Relaxed structures: amorphous Al73La27 oxynitride with 47% N

A learned potential made each cell by melting and quenching, and DFT then relaxed it at 0 K.

A cell of the glass, with its volume free (Al34La12N26O30), relaxed in r2SCAN+rVV10:
102
Lattice="11.0899 0 0 0 11.0899 0 0 0 11.0899" pbc="T T T"
La 8.071 0.491 0.021
O 1.631 2.964 0.284
Al 1.709 4.702 0.275
O 4.268 1.283 0.393
Al 8.59 8.669 0.418
O 0.079 5.198 0.509
Al 4.732 5.549 0.702
N 6.758 8.675 0.832
Al 0.138 2.363 1.044
Al 2.711 8.105 0.963
N 2.839 9.931 1.037
N 9.607 7.263 1.07
Al 5.306 2.465 1.254
O 3.033 5.222 1.302
O 0.729 0.788 1.619
La 8.979 5.042 1.565
N 9.629 9.966 1.583
N 6.756 1.477 1.905
N 6.151 5.787 1.957
La 5.53 10.523 2.232
Al 2.241 0.018 2.282
Al 6.531 7.549 2.304
O 10.551 3.179 2.496
O 2.277 7.697 2.636
Al 9.679 8.351 2.599
Al 10.633 10.975 2.684
O 4.611 3.285 2.768
O 7.98 8.17 3.136
N 3.641 0.58 3.22
Al 5.754 4.61 3.268
O 1.101 10.36 3.425
La 2.427 5.367 3.499
O 5.389 8.097 3.645
Al 3.504 2.275 3.82
Al 1.472 8.663 3.842
La 7.836 1.682 4.143
O 0.207 5.367 4.077
N 10.76 8.352 4.067
O 9.841 0.443 4.161
Al 11.062 3.549 4.181
O 7.08 4.129 4.334
N 1.785 2.976 4.507
O 4.704 5.252 4.514
O 6.541 10.759 4.49
O 8.871 6.488 4.796
Al 10.604 6.766 4.944
Al 4.739 6.989 4.887
O 2.995 6.969 5.116
N 9.604 3.516 5.323
Al 8.367 4.95 5.3
La 7.556 8.629 5.278
La 4.306 10.825 5.401
N 4.225 2.074 5.519
O 2.061 9.226 5.497
La 11.088 10.406 5.793
Al 2.462 2.273 6.14
N 5.749 7.219 6.37
La 5.264 3.836 6.474
N 0.409 7.052 6.531
Al 2.138 7.685 6.482
O 1.906 0.656 6.735
O 7.481 2.366 6.734
Al 8.957 3.394 7.021
N 8.054 5.211 7.178
O 9.168 8.832 7.179
O 2.724 3.422 7.452
N 4.066 9.849 7.605
Al 4.707 8.079 7.72
La 0.945 5 7.767
Al 6.624 6.315 7.8
Al 10.645 8.007 7.894
N 3.08 7.22 7.977
Al 2.335 10.484 7.976
Al 6.925 1.462 8.113
O 0.749 9.53 8.091
N 7.103 10.777 8.189
O 5.146 1.482 8.411
N 10.073 3.679 8.413
O 5.778 4.885 8.582
Al 7.989 9.233 8.573
Al 5.316 10.738 8.585
Al 9.133 5.369 8.79
N 6.434 7.929 8.834
N 10.383 6.649 9.087
O 7.493 2.433 9.494
O 2.455 0.221 9.553
La 3.436 2.775 9.679
Al 2.771 6.92 9.737
O 2.318 5.133 9.767
Al 9.215 3.101 9.912
Al 6.635 4.082 9.952
N 9.126 9.49 9.974
O 5.052 10.083 10.233
N 8.317 4.739 10.367
Al 5.653 8.323 10.512
La 0.324 10.078 10.637
N 1.405 7.764 10.772
Al 3.595 10.887 10.841
Al 10.897 6.822 10.867
N 9.865 1.88 11.038
N 4.193 7.24 11.005
N 5.232 3.849 11.087

A cell of the glass, with its volume free (Al34La13N27O30), relaxed in r2SCAN+rVV10:
104
Lattice="11.1236 0 0 0 11.1236 0 0 0 11.1236" pbc="T T T"
O 1.894 9.634 0.328
Al 0.706 10.899 0.268
N 4.333 7.969 0.374
O 10.136 3.597 0.499
O 7.565 8.877 0.491
La 1.381 3.286 0.552
N 5.252 3.864 0.586
N 10.103 10.557 0.66
La 3.932 10.429 0.792
N 10.163 7.475 1.02
La 1.45 7.473 1.188
Al 6.39 5.214 1.259
O 3.151 2.009 1.588
Al 7.22 1.09 1.695
O 1.434 5.222 1.792
O 1.061 0.533 1.871
Al 4.599 2.87 2.06
Al 9.337 3.67 2.111
N 8.049 4.981 2.105
Al 4.686 7.712 2.209
Al 7.382 9.113 2.312
O 5.605 1.286 2.432
N 5.564 9.318 2.387
Al 10.741 10.634 2.439
N 8.358 2.196 2.525
O 7.839 10.805 2.637
N 5.67 6.218 2.709
Al 2.362 1.107 2.927
Al 9.964 7.674 2.955
O 10.838 3.612 3.247
Al 7.48 6.24 3.345
O 3.34 7.291 3.311
Al 5.244 10.819 3.331
O 3.467 10.929 3.261
N 8.17 7.916 3.434
N 11.004 9.114 3.446
Al 0.849 5.068 3.465
N 4.536 3.706 3.683
Al 8.69 0.85 3.754
N 10.457 0.597 3.926
Al 4.134 5.604 3.852
O 10.866 6.379 3.933
Al 0.161 2.211 4.327
N 1.978 2.016 4.434
La 6.846 3.222 4.372
N 2.302 5.12 4.623
Al 3.082 3.437 4.864
Al 10.853 10.208 4.948
O 7.55 5.566 5.036
N 5.662 10.548 4.982
N 7.995 1.279 5.368
La 1.936 7.597 5.403
La 6.142 8.413 5.558
O 1.374 10.023 5.645
O 4.926 5.909 5.804
O 10.656 2.616 5.922
La 3.571 11.116 5.926
Al 6.789 0.167 6.175
Al 9.427 1.425 6.523
Al 6.544 5.302 6.495
La 9.845 5.974 6.604
O 3.885 8.735 6.599
N 3.547 3.385 6.725
N 6.547 3.518 6.807
N 10.155 10.77 6.757
O 0.059 7.724 6.991
N 7.384 9.703 7.047
Al 3.832 5.203 7.126
Al 0.767 10.5 7.235
N 5.466 0.826 7.306
Al 5.096 2.588 7.477
La 1.239 3.041 7.543
O 2.364 6.152 7.509
O 1.87 0.793 7.622
N 7.732 5.697 7.94
O 9.071 2.401 7.978
Al 8.992 9.773 7.988
Al 7.842 3.703 8.118
N 10.847 4.953 8.466
N 1.376 9.573 8.65
N 4.777 5.587 8.707
Al 0.187 8.202 8.758
La 3.48 8.057 8.937
Al 1.375 5.58 8.96
La 6.235 10.618 9.015
Al 6.399 6.313 9.06
O 6.029 8.088 9.244
O 8.518 11.018 9.19
Al 2.193 11.106 9.184
O 4.983 2.773 9.296
N 9.594 8.466 9.295
O 3.832 10.663 9.603
N 2.335 4.222 9.776
O 1.197 7.096 9.84
O 7.675 3.519 9.889
Al 4.16 4.294 9.894
O 1.138 1.025 10.221
La 9.33 1.592 10.256
Al 6.224 2.797 10.55
La 9.406 5.761 10.564
O 6.794 6.233 10.876
Al 6.138 7.932 11.024
O 6.835 1.211 11.105
Al 9.415 8.931 11.118

A cell of the glass, with its volume free (Al34La13N27O30), relaxed in r2SCAN+rVV10:
104
Lattice="11.1452 0 0 0 11.1452 0 0 0 11.1452" pbc="T T T"
O 6.829 8.177 0.157
O 1.886 2.351 0.266
N 4.598 2.707 0.329
O 3.76 6.764 0.291
Al 1.471 10.075 0.305
Al 5.706 1.184 0.485
N 7.25 2.33 0.724
O 6.444 5.17 0.711
Al 9.976 5.874 0.929
N 8.792 11.094 1.077
O 0.032 4.364 1.155
Al 10.354 0.948 1.328
O 2.457 9.007 1.293
O 0.551 6.809 1.362
O 0.525 10.949 1.431
Al 3.13 2.727 1.465
O 9.213 7.429 1.493
Al 7.512 7.779 1.721
N 5.847 0.522 2.226
O 8.983 4.796 2.17
Al 7.251 4.932 2.268
Al 1.253 5.327 2.277
La 4.373 5.869 2.349
N 2.685 4.189 2.408
Al 7.591 10.911 2.431
Al 1.622 7.993 2.451
Al 6.873 2.147 2.633
O 3.227 1.389 2.666
Al 10.345 3.696 2.683
O 7.443 9.207 2.706
N 10.421 1.891 2.921
O 7.045 6.581 2.968
O 2.301 6.565 3.153
N 6.299 3.765 3.25
La 1.447 0.266 3.557
Al 4.579 0.748 3.602
N 0.025 4.996 3.697
La 9.708 6.787 3.983
N 1.509 8.974 4.024
N 7.659 0.922 4.101
O 4.58 7.69 4.206
Al 9.527 0.99 4.296
O 10.056 10.336 4.406
La 6.338 9.087 4.633
N 4.091 10.442 4.591
Al 3.26 8.779 4.711
La 1.974 4.222 4.831
Al 5.604 3.555 4.911
N 4.936 1.864 5.188
Al 0.164 9.214 5.262
O 4.417 4.782 5.414
O 1.882 1.785 5.506
O 8.097 8.005 5.811
Al 6.594 1.207 5.859
N 9.991 1.669 5.926
La 6.605 6.138 6.01
N 10.729 7.573 5.965
O 6.941 3.843 6.093
Al 3.448 1.941 6.404
Al 4.485 10.522 6.432
Al 0.509 1.123 6.556
N 0.315 4.427 6.643
O 3.632 8.905 6.571
N 0.475 10.444 6.558
Al 10.05 3.303 6.682
N 6.337 10.655 6.766
Al 0.611 6.277 6.921
La 8.989 10.352 6.895
Al 3.84 5.051 7.171
N 2.41 6.3 7.245
Al 9.299 7.283 7.323
O 3.53 0.468 7.414
O 6.855 1.885 7.536
N 3.13 3.379 7.548
N 8.214 5.797 7.703
Al 3.73 7.502 7.668
N 5.127 6.32 7.79
Al 7.467 3.589 7.879
Al 1.279 3.572 8.065
N 0.671 1.746 8.28
N 9.273 3.37 8.332
O 10.751 6.61 8.366
O 8.872 8.645 8.419
La 1.742 10 8.364
Al 6.74 0.445 8.615
Al 10.064 1.795 9.046
Al 10.017 5.047 8.992
N 8.611 0.436 9.192
O 3.32 8.334 9.172
O 6.505 3.957 9.363
La 3.415 1.781 9.628
N 0.706 4.445 9.601
La 6.883 6.312 9.62
N 5.614 0.21 10.059
La 1.814 6.607 10.188
O 0.484 9.146 10.302
O 2.693 10.807 10.442
O 9.296 5.739 10.485
La 9.262 9.265 10.622
N 10.218 1.981 10.912
Al 8.45 1.281 10.952
Al 0.451 3.228 10.953
La 4.51 9.171 11.006
Al 6.165 3.603 11.064

A cell of the glass, with its volume free (Al34La12N26O30), relaxed in r2SCAN+rVV10:
102
Lattice="11.0301 0 0 0 11.0301 0 0 0 11.0301" pbc="T T T"
O 3.585 8.087 0.199
O 3.982 0.536 0.25
O 1.426 0.955 0.292
Al 10.158 7.854 0.628
O 9.109 6.457 0.803
N 8.629 3.681 0.977
Al 7.741 0.497 1.125
N 6.743 9.868 1.117
Al 5.314 0.047 1.203
La 10.364 2.156 1.189
N 5.614 4.562 1.186
N 0.859 7.423 1.24
N 6.248 1.644 1.386
La 6.655 6.728 1.478
Al 2.678 7.836 1.614
Al 6.986 3.358 1.732
N 2.988 3.176 1.877
Al 9.431 5.053 1.912
O 10.017 9.049 1.906
N 0.199 4.626 2.136
Al 4.074 4.595 2.242
La 2.583 0.847 2.362
N 3.051 6.239 2.437
N 8.85 0.652 2.567
O 2.237 9.267 2.627
Al 1.084 6.139 2.655
Al 0.514 8.695 2.902
Al 1.506 3.59 2.989
Al 6.272 9.566 2.954
N 4.862 10.878 3.002
O 8.241 5.553 3.11
Al 9.215 9.967 3.181
Al 5.701 1.621 3.341
N 5.423 7.942 3.431
N 7.045 3.031 3.556
N 0.793 2.013 3.662
Al 4.278 6.568 3.827
O 4.762 4.859 3.94
Al 8.162 1.611 4.031
N 7.798 9.181 4.019
N 0.671 7.186 4.24
N 10.839 9.892 4.259
Al 7.454 4.644 4.42
O 4.419 2.239 4.517
N 2.044 4.361 4.617
Al 0.001 0.671 4.692
O 6.662 0.779 4.805
Al 6.714 7.916 4.849
La 3.717 9.409 4.885
Al 3.844 3.844 5.18
O 6.888 6.193 5.25
N 9.377 1.206 5.33
Al 1.887 6.088 5.312
O 3.445 7.016 5.277
Al 1.168 2.851 5.522
Al 0.333 8.604 5.513
O 8.544 4.039 5.673
Al 5.306 1.376 5.843
O 1.24 0.866 5.951
La 8.281 10.301 6.267
Al 9.338 2.655 6.424
O 1.868 8.819 6.402
N 6.062 8.76 6.407
N 4.17 0.108 6.542
O 2.715 2.798 6.575
O 4.16 4.758 6.725
La 9.833 5.776 6.655
N 10.945 3.436 6.785
O 5.923 2.571 6.88
O 10.176 8.334 6.854
Al 2.641 1.03 6.984
N 1.514 5.921 7.132
La 5.783 6.33 7.357
Al 2.63 4.391 7.564
Al 2.193 7.554 7.637
Al 5.312 10.062 7.558
O 7.968 5.841 7.89
O 6.718 0.128 8.036
O 8.576 2.045 7.958
Al 6.814 1.964 8.199
O 9.8 10.512 8.37
Al 10.536 8.912 8.548
Al 0.129 3.631 8.583
O 2.3 0.896 8.69
O 3.524 6.946 8.715
O 1.159 8.327 8.932
O 10.448 5.166 9.148
Al 9.491 1.042 9.174
N 4.825 9.447 9.182
N 2.021 3.756 9.258
O 6.466 3.011 9.556
N 10.721 2.25 9.686
Al 1.468 1.95 9.832
La 7.325 9.321 9.844
La 8.059 4.891 9.934
Al 4.66 7.759 9.869
O 9.731 8.358 10.023
La 2.701 10.08 10.033
La 1.341 5.992 10.137
N 6.335 7.061 10.128
O 8.558 0.568 10.607
La 4.542 2.877 10.793

A cell of the glass, with its volume free (Al34La13N27O30), relaxed in r2SCAN+rVV10:
104
Lattice="11.0695 0 0 0 11.0695 0 0 0 11.0695" pbc="T T T"
La 5.951 8.944 0.037
Al 9.146 5.973 0.132
Al 0.792 8.941 0.192
N 3.462 9.01 0.231
La 5.965 5.079 0.353
O 7.868 7.223 0.378
O 10.154 8.693 0.367
N 7.822 1.6 0.605
N 2.881 5.447 0.616
Al 8.815 0.078 0.844
Al 6.042 2.04 0.949
Al 2.879 3.597 0.875
O 10.533 0.824 1.039
O 5.248 0.421 1.336
Al 3.67 1.318 1.335
O 1.104 3.648 1.285
N 10.568 5.728 1.303
N 4.533 3.005 1.728
La 9.339 3.212 1.789
Al 2.819 9.146 1.919
O 6.486 9.033 2.146
N 0.991 9.376 2.064
O 5.156 6.115 2.298
Al 3.402 5.967 2.387
La 8.934 8.2 2.392
Al 10.999 10.86 2.543
O 2.554 1.355 2.623
N 9.109 10.475 2.577
N 7.319 4.247 2.679
Al 0.611 4.888 2.662
Al 5.554 10.375 2.806
N 2.782 7.548 2.885
N 3.784 10.052 3.201
O 2.449 4.804 3.446
Al 6.421 5.669 3.458
O 10.631 3.898 3.715
Al 1.069 8.033 3.707
O 8.6 1.907 3.818
Al 2.49 0.205 3.955
Al 8.281 0.181 4.019
O 7.567 6.915 4.048
La 4.035 3.059 4.088
O 0.609 6.25 4.076
N 0.599 0.306 4.245
Al 7.367 3.152 4.185
Al 3.681 8.516 4.19
N 6.526 10.803 4.258
O 10.531 8.585 4.42
O 5.349 5.136 4.772
O 2.11 8.697 5.125
N 6.034 2.439 5.202
Al 1.78 5.307 5.178
La 9.501 5.946 5.199
N 3.597 0.887 5.307
Al 10.85 10.117 5.344
Al 5.488 0.722 5.431
La 10.251 2.48 5.499
O 8.259 3.993 5.466
N 4.732 8.054 5.59
La 6.981 8.694 5.613
O 9.128 10.822 5.625
Al 4.7 6.225 5.961
N 1.264 3.793 6.21
N 2.878 6.159 6.357
Al 2.94 8.027 6.57
O 8.663 7.524 6.676
O 0.673 10.198 6.871
O 5.977 10.952 6.932
La 2.289 1.476 6.977
O 0.091 6.479 7.048
La 6.529 3.668 7.165
O 9.774 4.235 7.519
Al 0.42 4.774 7.541
N 5.46 5.841 7.577
N 3.962 2.771 7.945
Al 9.916 7.402 7.891
Al 4.968 9.997 7.969
La 8.246 11.038 8.113
N 3.586 8.748 8.162
O 7.872 2.103 8.481
La 3.323 4.882 8.501
Al 5.217 7.383 8.512
O 6.292 8.852 8.457
Al 0.148 10.278 8.511
O 10.452 0.822 8.567
O 9.865 9.083 8.609
O 4.286 0.033 9.233
Al 9.725 4.764 9.196
N 0.617 4.557 9.429
Al 4.359 1.927 9.54
N 9.488 6.628 9.48
Al 2.986 9.796 9.688
N 1.251 10.252 9.939
Al 7.652 2.658 10.135
N 4.85 6.813 10.186
Al 9.049 8.382 10.167
N 5.808 2.837 10.287
La 0.644 1.814 10.413
O 8.177 10.027 10.528
N 8.569 4.242 10.56
O 1.426 7.313 10.635
N 2.963 2.024 10.806
Al 3.217 7.18 10.931
Al 0.931 5.562 11.055

A cell of the glass, with its volume free (Al34La12N26O30), relaxed in r2SCAN+rVV10:
102
Lattice="11.0155 0 0 0 11.0155 0 0 0 11.0155" pbc="T T T"
Al 2.502 4.481 0.058
Al 7.416 5.021 0.108
O 8.162 9.463 0.149
O 0.517 10.063 0.105
O 6.352 6.452 0.381
La 10.43 8.148 0.465
La 9.878 0.591 0.832
O 4.7 9.274 0.888
O 1.271 1.568 1.045
N 3.615 5.598 0.955
N 0.975 4.279 1.217
La 6.351 1.928 1.364
Al 10.523 5.428 1.529
Al 5.372 5.508 1.622
N 6.904 4.307 1.796
Al 7.843 9.504 1.944
N 0.716 6.883 2.009
La 2.757 10.719 2.01
Al 2.197 5.674 2.224
Al 0.619 2.754 2.267
N 7.906 0.228 2.407
Al 5.036 8.386 2.42
O 4.732 0.836 2.521
N 9.771 2.356 2.519
O 9.111 8.399 2.531
Al 8.408 3.733 2.774
N 5.32 6.695 2.98
O 6.562 9.001 3.008
N 9.53 5.155 3.062
O 0.752 10.545 3.335
O 3.87 9.123 3.488
Al 8.713 1.263 3.618
N 2.932 5.113 3.794
La 7.556 6.699 3.787
N 1.12 3.033 4.013
La 10.955 7.964 3.955
N 7.471 2.68 4.11
Al 10.788 4.514 4.255
La 5.767 10.926 4.313
Al 4.364 6.056 4.37
Al 2.832 3.574 4.665
O 3.182 10.949 4.919
Al 1.376 10.962 4.919
O 4.378 2.625 5.059
Al 5.999 3.36 5.131
O 5.691 5.095 5.211
Al 3.234 9.039 5.158
N 0.198 6.012 5.306
N 3.381 7.159 5.42
O 8.769 0.766 5.463
O 1.401 9.251 5.58
Al 8.476 2.618 5.722
Al 0.662 2.787 5.819
N 9.985 3.603 5.781
Al 1.922 5.949 5.898
N 8.374 6.444 6.001
O 6.899 8.916 6.224
N 1.047 1.079 6.264
N 2.07 3.993 6.424
Al 9.812 5.393 6.421
O 7.052 3.107 6.676
O 9.886 9.09 6.703
O 5.742 0.402 6.77
O 4.093 9.282 6.82
Al 8.266 8.005 6.935
La 3.6 1.169 7.003
Al 9.128 10.734 6.955
Al 3.569 7.571 7.167
Al 0.673 8.756 7.165
N 1.746 7.265 7.439
Al 5.821 9.735 7.408
La 6.535 5.397 7.632
Al 0.557 0.84 7.983
O 9.83 0.997 7.973
O 4.651 6.621 8.109
Al 2.404 3.751 8.228
O 9.605 5.06 8.182
O 7.939 10.301 8.222
O 4.121 3.186 8.268
O 1.025 10.104 8.328
N 7.939 7.487 8.719
La 7.425 1.68 8.751
N 1.445 2.139 8.956
Al 1.409 6.743 9.125
N 5.64 9.391 9.24
Al 9.274 6.406 9.293
O 10.76 7.34 9.303
N 1.808 4.992 9.451
Al 7.451 9.09 9.522
Al 4.953 2.997 9.821
La 10.57 3.633 9.821
N 6.511 4.028 9.776
Al 1.783 9.757 9.931
O 2.189 8.049 10.103
N 5.641 1.256 10.228
La 4.531 7.344 10.308
Al 4.844 10.575 10.389
N 3.048 10.97 10.39
Al 2.295 1.611 10.528
O 8.917 2.099 10.513
O 3.452 2.959 10.873
N 9.294 5.57 11.01
